Relaxed structures: P63/m Sr3GaN3(0001) on Fm-3m PbF2(111)

1 cell of Sr3GaN3(0001) on 3 of PbF2(111), with [2-1-10] along [1-21]; the film is strained by −4.4% and −4.4% in the plane and +2.8% along its normal. The learned potential PET-MAD placed the film on the substrate, for up to three pairs of terminations. DFT then relaxed up to 6 Å on each side of the interface, with the rest of the substrate held and the rest of the film rigid, and the same atoms of each slab alone.

The interface (36 F, 9 Ga, 27 N, 18 Pb and 27 Sr atoms), relaxed in r2SCAN+rVV10:
117
Lattice="0 7.2183 0 -6.2512 -3.6092 0 0 0 56" pbc="T T F"
F -4.169 0.006 6.739
F -0.001 0.006 6.739
F -2.085 3.616 6.739
Pb -4.174 -2.401 7.402
Pb -2.09 1.208 7.402
Pb -0.007 4.817 7.402
F -2.085 -1.197 8.329
F -4.168 2.412 8.329
F -0.001 2.412 8.329
F -4.166 -2.403 9.864
F -6.25 1.206 9.864
F -2.082 1.206 9.864
Pb -2.087 -1.2 10.789
Pb -4.171 2.409 10.789
Pb -0.003 2.409 10.789
F -4.168 0 11.659
F 0 0 11.659
F -2.084 3.609 11.659
F -2.084 -1.203 13.361
F -4.168 2.406 13.361
F 0 2.406 13.361
Pb -4.168 0 14.211
Pb 0 0 14.211
Pb -2.084 3.609 14.211
F -4.168 -2.406 15.062
F -2.084 1.203 15.062
F 0 4.812 15.062
F -4.168 0 16.763
F 0 0 16.763
F -2.084 3.609 16.763
Pb -4.168 -2.406 17.614
Pb -2.084 1.203 17.614
Pb 0 4.812 17.614
F -2.084 -1.203 18.465
F -4.168 2.406 18.465
F 0 2.406 18.465
F -4.168 -2.406 20.166
F -2.084 1.203 20.166
F 0 4.812 20.166
Pb -2.084 -1.174 21.001
Pb -4.142 2.393 21
Pb -0.025 2.391 21.002
F -4.202 -0.029 21.639
F -6.207 3.593 21.632
F -2.093 3.656 21.642
F -2.088 1.197 23.491
F -6.147 -1.245 24.464
Pb -0.183 0.007 24.497
Pb -4.067 0.142 24.497
F -4.191 2.508 24.47
Pb -2.008 3.439 24.497
F -2.17 5.933 24.464
F -4.169 4.806 25.85
F -0.002 4.804 25.795
Sr -5.776 -1.002 27.01
N -0.523 0.225 26.958
N -3.71 0.329 26.971
Ga -2.087 1.197 26.968
Sr -4.588 2.71 27.013
N -2.026 3.037 26.971
Sr -2.146 5.491 27.011
Ga -4.172 4.805 29.747
N -5.703 -1.323 29.766
Sr -0.495 -0.092 29.757
Sr -4.001 0.46 29.755
N -4.352 2.934 29.767
Sr -1.769 3.221 29.755
N -2.461 5.586 29.766
Sr -5.77 -1.096 32.513
N -0.542 0.13 32.517
N -3.784 0.389 32.513
Ga -2.088 1.196 32.515
Sr -4.513 2.762 32.511
N -1.937 3.069 32.514
Sr -2.234 5.531 32.511
N -5.718 -1.348 35.292
Sr -0.49 -0.123 35.289
Sr -4.029 0.469 35.288
N -4.321 2.931 35.29
Sr -1.747 3.237 35.288
Ga -4.173 4.803 35.286
N -2.477 5.611 35.289
Sr -5.77 -1.096 38.063
N -0.542 0.13 38.067
N -3.784 0.389 38.063
Ga -2.088 1.196 38.066
Sr -4.513 2.762 38.061
N -1.937 3.069 38.065
Sr -2.234 5.531 38.062
N -5.718 -1.348 40.843
Sr -0.49 -0.123 40.84
Sr -4.029 0.469 40.838
N -4.321 2.931 40.841
Sr -1.747 3.237 40.839
Ga -4.173 4.803 40.836
N -2.477 5.611 40.84
Sr -5.77 -1.096 43.614
N -0.542 0.13 43.618
N -3.784 0.389 43.614
Ga -2.088 1.196 43.616
Sr -4.513 2.762 43.612
N -1.937 3.069 43.615
Sr -2.234 5.531 43.612
N -5.702 -1.322 46.398
Sr -0.497 -0.11 46.373
Sr -4.013 0.468 46.373
N -4.351 2.933 46.397
Sr -1.754 3.225 46.371
Ga -4.173 4.803 46.407
N -2.463 5.584 46.396
Sr -5.816 -1.039 49.104
N -0.501 0.179 49.084
N -3.763 0.325 49.083
Sr -4.54 2.694 49.105
N -2.004 3.076 49.081
Sr -2.161 5.539 49.107
Ga -2.09 1.194 49.234

The strained slab of P63/m Sr3GaN3(0001) alone (9 Ga, 27 N and 27 Sr atoms), relaxed in r2SCAN+rVV10:
63
Lattice="0 7.2183 0 -6.2512 -3.6092 0 0 0 35.84" pbc="T T F"
Ga -2.092 1.196 6.763
Sr -5.818 -1.049 6.888
N -0.507 0.182 6.917
N -3.762 0.331 6.917
Sr -4.535 2.7 6.891
N -2.005 3.075 6.918
Sr -2.172 5.546 6.887
N -5.704 -1.32 9.592
Sr -0.503 -0.091 9.61
Sr -4.001 0.464 9.61
N -4.358 2.935 9.591
Sr -1.77 3.216 9.609
Ga -4.175 4.805 9.577
N -2.464 5.582 9.591
Sr -5.773 -1.095 12.369
N -0.545 0.13 12.373
N -3.787 0.389 12.369
Ga -2.091 1.197 12.372
Sr -4.516 2.763 12.367
N -1.94 3.069 12.371
Sr -2.237 5.532 12.368
N -5.721 -1.347 15.149
Sr -0.493 -0.122 15.146
Sr -4.032 0.47 15.144
N -4.324 2.932 15.147
Sr -1.75 3.238 15.145
Ga -4.175 4.804 15.142
N -2.48 5.612 15.146
Sr -5.773 -1.095 17.92
N -0.545 0.13 17.924
N -3.787 0.389 17.92
Ga -2.091 1.197 17.922
Sr -4.516 2.763 17.918
N -1.94 3.069 17.921
Sr -2.237 5.532 17.919
N -5.721 -1.347 20.699
Sr -0.493 -0.122 20.696
Sr -4.032 0.47 20.695
N -4.324 2.932 20.697
Sr -1.75 3.238 20.695
Ga -4.175 4.804 20.693
N -2.48 5.612 20.696
Sr -5.773 -1.095 23.47
N -0.545 0.13 23.474
N -3.787 0.389 23.47
Ga -2.091 1.197 23.473
Sr -4.516 2.763 23.468
N -1.94 3.069 23.472
Sr -2.237 5.532 23.469
Sr -0.499 -0.11 26.23
Sr -4.016 0.469 26.23
Sr -1.757 3.226 26.228
N -5.705 -1.321 26.255
N -4.354 2.933 26.253
Ga -4.176 4.804 26.264
N -2.466 5.585 26.252
N -0.504 0.179 28.94
N -3.766 0.326 28.94
N -2.007 3.077 28.937
Sr -5.819 -1.038 28.961
Sr -4.542 2.695 28.962
Sr -2.164 5.54 28.964
Ga -2.093 1.194 29.09
